Relaxed structures from a DFT study of interstitial H at the P core of the 90° Shockley partial in InP (F-43m)

They can include metastable forms and reference structures, such as a clean host or a free molecule. Learned potentials proposed many of the starting structures, and made any amorphous part.

The defect in the dipole's cell (HIn288P288, net moment 1 μB), relaxed in r2SCAN:
577
Lattice="20.4103 -20.5032 0.021 22.9027 20.5032 -0.0398 0 0 16.707" pbc="T T T"
P 21.132 -7.27 0.004
P 28.305 -7.259 0.011
In 8.953 -6.38 0.005
In 23.541 -6.403 0.006
In 30.704 -6.418 0.026
P 30.77 -3.869 0.026
P 8.855 -3.823 0.006
P 23.666 -3.847 0.012
In 18.927 -3 0.001
In 26.071 -2.966 0.005
P 19.354 -0.466 -0.006
P 26.4 -0.424 0.021
In 8.184 0.409 0.032
P 22.069 2.984 -0.002
P 29.311 2.966 0.017
In 17.384 3.899 0.001
In 24.491 3.856 0
P 31.869 6.313 0.014
P 17.448 6.438 0.003
P 24.599 6.415 -0.004
In 19.84 7.281 -0.005
In 27.019 7.266 0.001
P 12.649 9.801 -0.017
P 19.849 9.83 -0.008
P 27.053 9.828 -0.014
In 15.048 10.623 0.024
In 22.244 10.692 -0.019
In 29.476 10.672 -0.009
P 29.444 13.238 -0.03
In 17.404 14.021 -0.021
P 3.551 -0.442 0.054
In 31.809 3.712 0.077
P 15.021 13.166 0.071
In 33.168 -3.095 0.231
In 14.543 0.595 0.201
P 33.911 -0.624 0.814
In 12.051 0.599 1.45
P 35.981 -0.636 1.694
P 12.753 -3.731 1.925
In 12.672 -6.313 2.022
P 29.946 -0.474 2.043
In 40.906 0.451 2.027
P 11.423 3.039 2.013
In 35.527 3.708 2.048
In 6.751 3.9 2.025
In 13.783 3.947 2.043
P 35.5 6.307 2.049
In 9.062 7.292 2.028
P 20.865 16.635 2.035
In 23.247 17.508 2.033
P 22.893 20.057 2.041
P 17.636 -17.508 2.067
In 20.044 -16.647 2.081
P 19.918 -14.094 2.083
P 27.084 -14.059 2.066
In 15.023 -13.28 2.083
In 22.323 -13.239 2.087
P 15.035 -10.699 2.083
P 22.289 -10.684 2.087
P 29.45 -10.674 2.079
In 31.861 -9.891 2.088
In 10.214 -9.78 2.099
In 17.461 -9.837 2.089
In 24.688 -9.815 2.091
P 31.848 -7.36 2.094
P 17.514 -7.269 2.097
P 24.722 -7.263 2.092
P 10.234 -7.19 2.09
In 19.941 -6.416 2.096
In 27.123 -6.409 2.093
P 20.083 -3.856 2.107
P 27.219 -3.856 2.09
P 5.232 -3.82 2.09
In 36.514 -3.142 2.061
In 22.507 -2.977 2.102
In 29.618 -3.019 2.103
In 7.651 -2.923 2.13
In 15.277 -2.941 2.057
P 15.905 -0.454 2.11
P 22.849 -0.43 2.113
In 4.793 0.432 2.122
In 18.276 0.417 2.107
In 25.261 0.464 2.098
P 4.393 2.976 2.061
P 18.509 2.971 2.085
P 25.675 3.002 2.101
In 20.903 3.849 2.092
In 28.134 3.846 2.109
P 21.009 6.405 2.084
P 28.227 6.411 2.096
P 13.841 6.478 2.08
In 30.673 7.22 2.105
In 16.25 7.258 2.089
In 23.409 7.278 2.084
P 16.255 9.799 2.103
P 23.441 9.838 2.073
P 30.706 9.807 2.078
In 18.645 10.657 2.082
In 25.85 10.698 2.072
P 18.602 13.206 2.073
P 25.818 13.26 2.056
In 20.986 14.081 2.059
In 28.234 14.122 2.059
In 34.23 -6.541 2.197
P 33.015 2.863 2.21
P 7.248 -0.382 2.25
P 34.169 -4.006 2.353
In 32.289 0.394 2.55
P 12.323 -0.43 3.836
In 37.12 0.427 3.914
P 39.601 -0.438 4.019
P 13.861 -7.196 4.143
In 11.641 -2.895 4.079
In 1.174 0.436 4.149
In 28.815 0.42 4.111
P 14.922 2.971 4.115
P 36.857 2.967 4.107
P 7.872 3.103 4.138
In 39.294 3.835 4.104
In 10.255 3.953 4.099
P 10.255 6.49 4.119
In 34.303 7.225 4.144
P 22.19 13.231 4.146
P 29.513 13.311 4.142
In 24.589 14.092 4.144
P 24.46 16.648 4.125
In 19.655 17.524 4.101
P 21.24 -17.52 4.168
In 23.636 -16.658 4.177
P 16.28 -14.108 4.163
P 23.512 -14.106 4.176
In 18.699 -13.251 4.169
In 25.904 -13.245 4.171
P 11.42 -10.688 4.181
P 18.68 -10.69 4.172
P 25.857 -10.696 4.177
In 28.253 -9.864 4.172
In 13.833 -9.782 4.162
In 21.094 -9.833 4.175
P 21.143 -7.275 4.178
P 28.25 -7.326 4.182
In 30.663 -6.588 4.188
In 16.311 -6.38 4.181
In 23.549 -6.402 4.179
In 9.034 -6.25 4.179
P 30.63 -4.069 4.172
P 37.723 -3.909 4.155
P 16.425 -3.815 4.191
P 23.683 -3.847 4.184
P 9.071 -3.641 4.186
In 3.957 -2.992 4.171
In 18.893 -2.982 4.192
In 26.09 -2.98 4.18
P 3.583 -0.445 4.184
P 26.416 -0.432 4.181
In 14.711 0.403 4.17
In 21.74 0.441 4.229
P 29.339 2.949 4.205
P 22.067 2.988 4.189
In 17.314 3.825 4.158
In 24.486 3.87 4.186
P 31.874 6.341 4.219
P 17.415 6.378 4.172
P 24.607 6.431 4.177
In 19.81 7.245 4.17
In 12.652 7.299 4.164
In 27.027 7.293 4.177
P 12.644 9.833 4.175
P 19.838 9.799 4.165
P 27.078 9.861 4.161
In 15.058 10.607 4.194
In 22.232 10.674 4.162
In 29.503 10.727 4.155
P 15.042 13.142 4.23
In 17.406 14.041 4.16
P 19.322 -0.446 4.252
In 31.838 3.756 4.295
In 32.925 -3.133 4.429
In 8.359 0.589 4.376
P 32.244 -0.644 5.056
In 10.861 0.617 5.61
P 30.206 -0.619 5.999
P 36.189 -0.504 6.051
In 40.838 0.432 6.118
P 17.611 -17.519 6.236
P 15.057 -10.661 6.246
In 36.524 -3.054 6.222
P 11.423 3.056 6.167
In 35.643 3.838 6.24
In 13.802 3.884 6.189
P 13.833 6.43 6.239
P 35.561 6.4 6.231
In 9.066 7.291 6.22
P 18.609 13.192 6.236
P 25.812 13.246 6.233
In 20.985 14.091 6.227
In 28.227 14.1 6.227
P 20.857 16.65 6.191
In 23.241 17.523 6.206
P 22.872 20.073 6.178
In 20.027 -16.662 6.252
P 19.908 -14.104 6.26
P 27.086 -14.06 6.275
In 15.075 -13.229 6.253
In 22.315 -13.249 6.264
P 22.283 -10.691 6.266
P 29.453 -10.671 6.265
In 31.858 -9.868 6.291
In 10.217 -9.777 6.267
In 17.484 -9.82 6.259
In 24.681 -9.822 6.262
P 17.535 -7.259 6.255
P 24.716 -7.27 6.271
P 31.848 -7.332 6.302
P 10.233 -7.187 6.266
In 34.248 -6.546 6.328
In 19.961 -6.41 6.267
In 27.119 -6.436 6.274
In 12.672 -6.32 6.255
P 20.109 -3.853 6.267
P 27.199 -3.885 6.279
P 5.218 -3.847 6.252
P 12.739 -3.733 6.26
In 29.597 -3.111 6.251
In 22.538 -2.978 6.28
In 7.627 -2.936 6.253
In 15.24 -2.948 6.301
P 7.05 -0.437 6.341
P 22.934 -0.437 6.294
In 4.669 0.431 6.308
In 18.114 0.43 6.319
In 25.347 0.461 6.296
P 4.393 2.984 6.254
P 18.466 2.972 6.263
P 25.678 3.007 6.276
In 20.879 3.844 6.269
In 6.76 3.897 6.253
In 28.123 3.855 6.264
P 20.994 6.402 6.264
P 28.227 6.418 6.265
In 16.238 7.235 6.256
In 23.4 7.272 6.263
In 30.658 7.269 6.277
P 16.256 9.775 6.272
P 23.436 9.831 6.253
P 30.7 9.843 6.251
In 18.644 10.643 6.25
In 25.847 10.686 6.25
P 34.213 -4.007 6.404
P 15.643 -0.401 6.394
P 33.226 2.934 6.376
In 33.896 0.451 6.661
P 10.711 -0.416 8.037
In 37.383 0.397 8.116
P 39.771 -0.457 8.249
P 21.226 -17.52 8.344
P 16.287 -14.094 8.345
In 25.896 -13.192 8.347
In 13.847 -9.81 8.342
P 13.898 -7.238 8.321
In 16.34 -6.408 8.35
P 37.728 -3.941 8.289
In 3.976 -2.981 8.347
In 11.295 -2.929 8.262
P 26.644 -0.428 8.3
In 1.127 0.429 8.34
In 29.135 0.431 8.286
P 36.889 2.93 8.305
P 7.941 2.993 8.324
P 29.392 2.98 8.323
P 14.942 3.133 8.337
In 39.299 3.848 8.299
In 10.289 3.921 8.262
P 10.255 6.458 8.306
In 34.311 7.247 8.323
In 12.654 7.267 8.329
P 12.646 9.804 8.349
P 19.84 9.827 8.348
P 27.057 9.828 8.342
In 22.237 10.692 8.338
In 29.477 10.681 8.348
P 22.19 13.25 8.322
P 29.451 13.248 8.327
In 17.408 14.016 8.319
In 24.594 14.105 8.32
P 24.469 16.662 8.298
In 19.665 17.491 8.285
In 23.621 -16.654 8.356
P 23.515 -14.096 8.353
In 18.706 -13.24 8.351
P 11.421 -10.671 8.36
P 18.683 -10.678 8.353
P 25.878 -10.646 8.353
In 21.098 -9.823 8.356
In 28.28 -9.804 8.351
P 21.149 -7.263 8.36
P 28.31 -7.253 8.365
In 8.962 -6.371 8.358
In 23.56 -6.394 8.364
In 30.713 -6.421 8.385
P 30.784 -3.857 8.378
P 8.87 -3.806 8.36
P 16.484 -3.849 8.351
P 23.713 -3.835 8.368
In 18.935 -2.998 8.362
In 26.129 -2.959 8.378
P 19.345 -0.459 8.359
P 3.556 -0.441 8.412
In 8.259 0.433 8.394
In 21.763 0.437 8.365
P 22.063 2.987 8.357
In 31.866 3.803 8.4
In 17.361 3.889 8.352
In 24.487 3.864 8.363
P 17.426 6.429 8.356
P 24.598 6.42 8.354
P 31.882 6.377 8.357
In 19.823 7.276 8.351
In 27.022 7.264 8.359
In 15.057 10.593 8.358
P 15.036 13.128 8.38
In 14.628 0.628 8.504
In 33.203 -3.131 8.554
P 34.006 -0.665 9.024
P 36.014 -0.649 10.018
In 11.928 0.626 9.993
P 12.744 -3.746 10.29
P 17.629 -17.509 10.421
In 20.038 -16.647 10.434
P 19.919 -14.093 10.437
P 27.084 -14.051 10.421
In 15.036 -13.269 10.435
In 22.324 -13.235 10.441
P 15.044 -10.689 10.436
P 22.297 -10.679 10.442
P 29.447 -10.667 10.437
In 17.47 -9.829 10.443
In 24.696 -9.806 10.447
P 24.741 -7.252 10.449
P 10.23 -7.19 10.447
In 19.956 -6.409 10.45
In 12.671 -6.331 10.38
P 5.236 -3.816 10.447
In 36.557 -3.155 10.39
In 15.257 -2.971 10.413
P 22.957 -0.428 10.436
In 18.231 0.433 10.446
In 25.421 0.439 10.406
In 40.865 0.447 10.365
P 4.401 2.978 10.417
P 18.487 2.981 10.44
P 25.709 2.991 10.433
P 11.412 3.085 10.38
In 35.556 3.727 10.387
In 6.757 3.909 10.388
In 20.893 3.854 10.444
In 13.784 3.967 10.44
P 35.517 6.323 10.398
P 20.999 6.41 10.44
P 28.244 6.382 10.436
P 13.837 6.49 10.441
In 9.061 7.299 10.389
In 23.404 7.279 10.441
P 23.438 9.839 10.429
P 30.707 9.81 10.435
In 18.639 10.662 10.437
In 25.85 10.698 10.428
P 18.593 13.213 10.427
P 25.819 13.26 10.412
In 20.978 14.086 10.412
In 28.235 14.124 10.417
P 20.851 16.641 10.385
In 23.236 17.511 10.384
P 22.861 20.058 10.381
In 31.85 -9.872 10.453
In 10.215 -9.781 10.457
P 17.526 -7.261 10.451
P 31.836 -7.336 10.472
In 34.256 -6.629 10.512
In 27.142 -6.388 10.454
P 20.11 -3.848 10.458
P 27.277 -3.833 10.463
In 22.542 -2.969 10.453
In 29.689 -2.987 10.49
In 7.655 -2.917 10.484
P 15.82 -0.454 10.477
P 30.084 -0.436 10.47
In 4.809 0.435 10.472
P 33.043 2.946 10.52
In 28.172 3.807 10.453
In 30.678 7.224 10.469
In 16.25 7.263 10.451
P 16.25 9.802 10.46
P 34.25 -4.116 10.604
P 7.276 -0.372 10.591
In 32.481 0.46 10.68
P 12.351 -0.459 12.277
In 37.085 0.409 12.313
In 11.627 -2.933 12.449
P 39.58 -0.44 12.375
P 21.236 -17.517 12.52
In 23.633 -16.653 12.528
P 16.276 -14.115 12.518
P 23.515 -14.099 12.528
In 18.696 -13.254 12.524
In 25.906 -13.231 12.528
P 11.423 -10.694 12.535
P 18.682 -10.692 12.526
P 25.869 -10.68 12.533
In 13.835 -9.785 12.517
In 21.097 -9.832 12.53
In 28.264 -9.832 12.531
P 21.152 -7.273 12.532
P 28.273 -7.29 12.545
P 13.863 -7.198 12.502
In 16.312 -6.378 12.532
In 23.56 -6.396 12.536
In 9.029 -6.257 12.539
P 37.711 -3.903 12.522
P 16.426 -3.809 12.541
P 23.71 -3.843 12.536
P 9.06 -3.646 12.547
In 3.948 -2.99 12.524
In 18.898 -2.979 12.532
P 3.559 -0.446 12.512
P 26.507 -0.43 12.529
In 1.15 0.435 12.487
In 21.754 0.433 12.524
P 14.925 2.986 12.493
P 22.076 2.983 12.522
P 36.839 2.955 12.466
P 7.873 3.107 12.498
In 17.321 3.838 12.532
In 39.279 3.825 12.462
In 24.504 3.852 12.522
In 10.25 3.964 12.504
P 17.412 6.39 12.536
P 24.613 6.416 12.519
P 10.255 6.498 12.478
In 34.308 7.218 12.499
In 12.652 7.307 12.532
In 19.809 7.252 12.529
In 27.036 7.274 12.517
P 12.643 9.84 12.53
P 19.832 9.806 12.521
P 27.08 9.846 12.509
In 22.228 10.678 12.517
In 29.504 10.719 12.515
P 22.181 13.235 12.5
P 29.511 13.303 12.499
In 17.396 14.047 12.517
In 24.582 14.094 12.497
P 24.449 16.649 12.477
In 19.645 17.524 12.459
In 30.669 -6.475 12.564
P 30.697 -3.943 12.602
In 26.124 -2.968 12.556
P 19.309 -0.439 12.571
In 14.723 0.428 12.595
P 29.354 2.948 12.565
In 31.839 3.737 12.649
P 31.884 6.329 12.573
In 15.059 10.61 12.561
P 15.035 13.143 12.598
In 33.105 -3.234 12.673
In 28.957 0.389 12.662
In 8.362 0.593 12.736
P 33.085 -0.7 12.854
H 31.713 -0.718 13.22
In 10.836 0.595 14.025
P 36.255 -0.49 14.517
In 40.822 0.426 14.478
P 11.435 3.04 14.539
P 22.863 20.074 14.528
P 17.6 -17.523 14.594
In 20.018 -16.665 14.604
P 19.906 -14.107 14.614
P 27.085 -14.058 14.628
In 15.062 -13.245 14.607
In 22.314 -13.248 14.617
P 15.051 -10.674 14.601
P 22.286 -10.69 14.62
P 29.454 -10.664 14.619
In 10.216 -9.786 14.621
In 17.477 -9.827 14.61
In 24.684 -9.815 14.617
In 31.855 -9.849 14.64
P 17.529 -7.265 14.606
P 24.723 -7.263 14.628
P 10.232 -7.195 14.622
In 19.954 -6.413 14.614
In 27.124 -6.406 14.635
In 12.671 -6.322 14.614
P 5.208 -3.851 14.602
P 20.099 -3.857 14.61
P 12.741 -3.733 14.626
In 22.526 -2.982 14.616
In 36.538 -3.039 14.613
In 7.614 -2.929 14.615
P 22.906 -0.44 14.609
In 4.633 0.428 14.638
In 25.322 0.449 14.601
P 4.384 2.984 14.603
P 18.487 2.97 14.616
P 25.683 2.997 14.619
In 20.895 3.837 14.611
In 35.608 3.803 14.604
In 6.751 3.898 14.613
In 13.82 3.875 14.597
In 28.131 3.855 14.629
P 13.836 6.424 14.597
P 21.003 6.397 14.612
P 28.226 6.418 14.617
P 35.548 6.373 14.589
In 16.236 7.246 14.627
In 30.665 7.243 14.64
In 9.064 7.297 14.581
In 23.409 7.264 14.607
P 16.25 9.79 14.645
P 23.437 9.824 14.6
P 30.703 9.823 14.608
In 18.641 10.65 14.61
In 25.848 10.679 14.596
P 18.599 13.2 14.596
P 25.808 13.24 14.581
In 20.977 14.095 14.584
In 28.221 14.097 14.581
P 20.844 16.654 14.554
In 23.231 17.524 14.561
P 31.85 -7.314 14.651
In 34.251 -6.53 14.709
P 27.238 -3.863 14.65
In 15.245 -2.93 14.656
In 29.602 -2.904 14.671
P 30.145 -0.453 14.73
P 7 -0.437 14.663
In 18.119 0.427 14.671
P 33.188 2.881 14.742
P 34.225 -3.995 14.798
P 15.662 -0.392 14.788
In 33.879 0.401 15.036
P 10.569 -0.448 16.382
In 37.42 0.415 16.548
In 11.27 -2.918 16.613
P 39.799 -0.455 16.638
In 28.825 0.426 16.641
In 10.288 3.904 16.635
P 24.467 16.66 16.647
P 21.221 -17.523 16.695
In 23.614 -16.655 16.706
P 16.282 -14.095 16.701
P 23.513 -14.098 16.706
In 18.701 -13.243 16.704
In 25.894 -13.195 16.701
P 11.412 -10.692 16.714
P 18.675 -10.683 16.705
P 25.876 -10.649 16.706
In 13.837 -9.822 16.695
In 21.09 -9.829 16.707
In 28.277 -9.806 16.705
P 13.893 -7.248 16.676
In 16.333 -6.412 16.7
P 16.48 -3.856 16.699
P 37.72 -3.938 16.683
In 3.972 -2.981 16.697
In 1.125 0.427 16.689
In 21.756 0.437 16.694
P 36.88 2.937 16.678
P 7.933 2.983 16.673
P 15.007 3.105 16.694
In 39.292 3.85 16.658
P 10.255 6.448 16.656
In 34.288 7.22 16.678
In 12.654 7.263 16.682
P 22.192 13.249 16.672
In 24.594 14.103 16.669
In 19.659 17.491 16.66
